Relaxed structures from a DFT study of N at the coincidence interface of Rh(111) with Ti(0001)

They can include metastable forms and reference structures, such as a clean host or a free molecule. Learned potentials proposed many of the starting structures, and made any amorphous part.

A slab (NRh96Ti52, net moment 16.1 μB), relaxed in r2SCAN with the first 29 atoms held:
149
Lattice="10.749 0 0 -5.3745 9.3089 0 0 0 32.92" pbc="T T F"
Ti 9.1 0.612 13.345
Ti -0.865 3.447 13.334
Ti 2.001 4.011 13.334
Ti 4.849 4.749 13.345
Ti 0.08 6.211 13.334
Ti 5.78 7.66 13.281
Ti -1.983 8.309 13.345
Ti 1.156 1.181 13.366
Ti 4.026 1.808 13.354
Ti 6.964 2.796 13.354
Ti -2.893 5.595 13.366
Ti 2.954 6.894 13.366
Ti 0.976 9.066 13.354
Rh -0.889 2.148 15.394
Rh 1.826 2.3 15.398
Rh -2.259 4.455 15.398
Rh 0.405 4.557 15.369
Rh 3.139 4.639 15.394
Rh 5.879 4.569 15.435
Rh -3.647 6.913 15.39
Rh -1.033 6.882 15.394
Rh 1.649 6.914 15.398
Rh 4.472 6.888 15.39
Rh 3.054 9.119 15.435
Rh -4.983 9.178 15.39
Rh -2.342 9.291 15.435
Rh 7.153 2.127 15.521
Rh 4.511 2.305 15.521
Rh 0.302 9.237 15.521
Ti 10.733 0.023 6.504
Ti 2.891 0.734 6.499
Ti 5.781 1.454 6.528
Ti 8.661 2.179 6.524
Ti 0.812 2.887 6.526
Ti 3.711 3.584 6.525
Ti 6.603 4.316 6.499
Ti -1.243 5.039 6.525
Ti 1.649 5.743 6.525
Ti 4.543 6.456 6.505
Ti -3.308 7.189 6.504
Ti -0.404 7.904 6.525
Ti 2.475 8.618 6.499
Ti 9.087 0.504 8.677
Ti 1.245 1.201 8.672
Ti 4.12 1.906 8.696
Ti 7.004 2.664 8.696
Ti -0.84 3.36 8.694
Ti 2.064 4.076 8.695
Ti 4.949 4.79 8.677
Ti -2.919 5.508 8.671
Ti -0.007 6.232 8.694
Ti 2.892 6.959 8.672
Ti 5.78 7.659 8.667
Ti -2.069 8.373 8.677
Ti 0.844 9.097 8.696
Ti 10.715 0.034 11.051
Ti 2.834 0.719 11.065
Ti 5.779 1.453 11.115
Ti 8.638 2.177 11.088
Ti 0.798 2.864 11.091
Ti 3.725 3.567 11.088
Ti 6.617 4.372 11.065
Ti -1.257 5.063 11.091
Ti 1.675 5.743 11.091
Ti 4.542 6.437 11.051
Ti -3.291 7.198 11.051
Ti -0.397 7.926 11.088
Ti 2.515 8.579 11.065
Rh 8.497 1.431 17.718
Rh 0.43 1.467 17.683
Rh 3.104 1.491 17.712
Rh -0.917 3.767 17.687
Rh 1.753 3.806 17.687
Rh 4.444 3.821 17.713
Rh 7.152 3.752 17.715
Rh -2.281 6.082 17.683
Rh 0.384 6.098 17.687
Rh 3.07 6.122 17.68
Rh 5.793 6.109 17.684
Rh -3.629 8.447 17.682
Rh -0.973 8.421 17.715
Rh 1.713 8.425 17.71
Rh 4.43 8.426 17.684
Rh 5.783 1.454 17.753
Rh 1.757 0.681 19.881
Rh 4.428 0.678 19.899
Rh 7.127 0.669 19.898
Rh 9.829 0.668 19.881
Rh 0.419 3.004 19.878
Rh 3.098 3.022 19.887
Rh 5.784 3.011 19.899
Rh 8.482 2.993 19.888
Rh -0.942 5.327 19.878
Rh 1.747 5.342 19.878
Rh 4.438 5.35 19.879
Rh 7.124 5.33 19.883
Rh -2.295 7.653 19.88
Rh 0.389 7.655 19.887
Rh 3.09 7.662 19.88
Rh 5.782 7.66 19.877
Rh -0.934 2.234 22.078
Rh 1.751 2.231 22.085
Rh 4.439 2.237 22.084
Rh 7.129 2.23 22.094
Rh -2.276 4.553 22.079
Rh 0.408 4.557 22.078
Rh 3.092 4.561 22.084
Rh 5.779 4.559 22.082
Rh -3.624 6.878 22.081
Rh -0.937 6.88 22.084
Rh 1.751 6.883 22.083
Rh 4.439 6.885 22.086
Rh -4.972 9.214 22.082
Rh -2.279 9.211 22.083
Rh 0.411 9.208 22.084
Rh 3.095 9.208 22.082
Rh -3.624 8.435 24.232
Rh 0.411 1.443 24.272
Rh 3.09 1.443 24.271
Rh 5.779 1.454 24.253
Rh 8.472 1.452 24.253
Rh -0.934 3.783 24.262
Rh 1.75 3.778 24.263
Rh 4.433 3.785 24.263
Rh 7.124 3.785 24.254
Rh -2.29 6.117 24.273
Rh 0.402 6.111 24.263
Rh 3.097 6.113 24.265
Rh 5.787 6.118 24.276
Rh -0.95 8.438 24.271
Rh 1.751 8.432 24.264
Rh 4.45 8.437 24.276
Rh 4.498 0.709 26.409
Rh 7.128 0.678 26.412
Rh 9.762 0.714 26.411
Rh 0.409 3.014 26.425
Rh 3.099 3.015 26.426
Rh 5.782 3.006 26.413
Rh 8.472 3.006 26.412
Rh -0.928 5.325 26.425
Rh 1.752 5.334 26.416
Rh 4.433 5.328 26.428
Rh 7.126 5.267 26.411
Rh 0.418 7.657 26.425
Rh 3.09 7.662 26.428
Rh 1.755 0.741 26.502
Rh -2.223 7.628 26.502
Rh 5.731 7.63 26.504
N -3.618 8.436 27.476
